Relaxed surfaces of C3Re10N2Os (P-6m2)

Miller indices refer to the conventional cell with roughly a = 2.8 Å, c = 26.6 Å. A slab's termination, or an adsorbate's site, needn't be the most stable one. Unless it was free, the lattice is the bulk crystal's, which may come from another functional.

A (0001) slab with N2OsRe2 beyond the crystal's formula (C3N4Os2Re12), relaxed in r2SCAN:
21
Lattice="2.8365 0 0 -1.4183 2.4565 0 0 0 48.2651" pbc="T T F"
N 0 1.638 7.473
Re 1.418 0.819 8.576
Os 0 1.638 10.769
Re 1.418 0.819 12.906
N 0 1.638 14.267
Re 1.418 0.819 15.731
Re 0 1.638 17.81
C 1.418 0.819 19.219
Re 0 1.638 20.595
Re 1.418 0.819 22.736
C 0 1.638 24.133
Re 1.418 0.819 25.529
Re 0 1.638 27.67
C 1.418 0.819 29.047
Re 0 1.638 30.455
Re 1.418 0.819 32.534
N 0 1.638 33.998
Re 1.418 0.819 35.359
Os 0 1.638 37.496
Re 1.418 0.819 39.689
N 0 1.638 40.792

A (0001) slab with C3N2Re8 beyond the crystal's formula (C6N4OsRe18), relaxed in r2SCAN:
29
Lattice="2.8365 0 0 -1.4183 2.4565 0 0 0 60.9467" pbc="T T F"
N 0 1.638 7.465
Re 1.418 0.819 8.578
Re 0 1.638 10.772
C 1.418 0.819 12.173
Re 0 1.638 13.576
Re 1.418 0.819 15.716
C 0 1.638 17.099
Re 1.418 0.819 18.509
Re 0 1.638 20.64
C 1.418 0.819 22.025
Re 0 1.638 23.428
Re 1.418 0.819 25.52
N 0 1.638 26.959
Re 1.418 0.819 28.342
Os 0 1.638 30.473
Re 1.418 0.819 32.605
N 0 1.638 33.987
Re 1.418 0.819 35.427
Re 0 1.638 37.519
C 1.418 0.819 38.922
Re 0 1.638 40.306
Re 1.418 0.819 42.437
C 0 1.638 43.847
Re 1.418 0.819 45.231
Re 0 1.638 47.37
C 1.418 0.819 48.774
Re 0 1.638 50.175
Re 1.418 0.819 52.368
N 0 1.638 53.482

A (0001) slab with C6N2Re16 beyond the crystal's formula (C12N6Os2Re36), relaxed in r2SCAN:
56
Lattice="2.8365 0 0 0 4.913 0 0 0 60.9467" pbc="T T F"
N 1.418 4.199 7.59
Re 0 3.253 8.613
Re 1.418 0.855 8.695
Re 0 1.626 10.794
Re 1.418 4.103 10.761
C 1.418 0.811 12.202
C 0 3.269 12.166
Re 0 1.633 13.584
Re 1.418 4.089 13.565
Re 1.418 0.811 15.714
Re 0 3.274 15.715
C 0 1.635 17.109
C 1.418 4.088 17.103
Re 1.418 0.815 18.509
Re 0 3.271 18.509
Re 0 1.636 20.645
Re 1.418 4.091 20.645
C 1.418 0.817 22.025
C 0 3.273 22.025
Re 0 1.636 23.432
Re 1.418 4.092 23.433
Re 1.418 0.817 25.522
Re 0 3.273 25.521
N 0 1.634 26.961
N 1.418 4.091 26.961
Re 1.418 0.815 28.343
Re 0 3.271 28.343
Os 0 1.633 30.473
Os 1.418 4.088 30.473
Re 1.418 0.815 32.604
Re 0 3.271 32.604
N 0 1.634 33.986
N 1.418 4.091 33.986
Re 1.418 0.817 35.425
Re 0 3.273 35.426
Re 0 1.636 37.515
Re 1.418 4.092 37.514
C 1.418 0.817 38.922
C 0 3.273 38.921
Re 0 1.636 40.302
Re 1.418 4.091 40.302
Re 1.418 0.815 42.437
Re 0 3.271 42.437
C 0 1.635 43.838
C 1.418 4.088 43.844
Re 1.418 0.811 45.233
Re 0 3.274 45.232
Re 0 1.633 47.363
Re 1.418 4.089 47.381
C 1.418 0.811 48.744
C 0 3.269 48.781
Re 0 1.626 50.153
Re 1.418 4.103 50.185
Re 1.418 0.855 52.252
Re 0 3.253 52.334
N 1.418 4.199 53.357

A (0001) slab with N2Os2Re4 beyond the crystal's formula (C6N6Os4Re24), relaxed in r2SCAN:
40
Lattice="2.8365 0 0 0 4.913 0 0 0 48.2651" pbc="T T F"
N 1.418 4.184 7.594
Re 0 3.265 8.608
Re 1.418 0.863 8.699
Os 0 1.622 10.775
Os 1.418 4.076 10.767
Re 1.418 0.813 12.923
Re 0 3.262 12.871
N 0 1.628 14.274
N 1.418 4.09 14.283
Re 1.418 0.812 15.734
Re 0 3.271 15.707
Re 0 1.631 17.809
Re 1.418 4.089 17.809
C 1.418 0.812 19.219
C 0 3.27 19.214
Re 0 1.632 20.596
Re 1.418 4.088 20.595
Re 1.418 0.812 22.736
Re 0 3.27 22.736
C 0 1.633 24.133
C 1.418 4.089 24.133
Re 1.418 0.812 25.529
Re 0 3.27 25.529
Re 0 1.632 27.669
Re 1.418 4.088 27.67
C 1.418 0.812 29.046
C 0 3.27 29.051
Re 0 1.631 30.456
Re 1.418 4.089 30.456
Re 1.418 0.812 32.531
Re 0 3.271 32.558
N 0 1.628 33.991
N 1.418 4.09 33.982
Re 1.418 0.813 35.342
Re 0 3.262 35.394
Os 0 1.622 37.49
Os 1.418 4.076 37.499
Re 1.418 0.863 39.566
Re 0 3.265 39.658
N 1.418 4.184 40.671
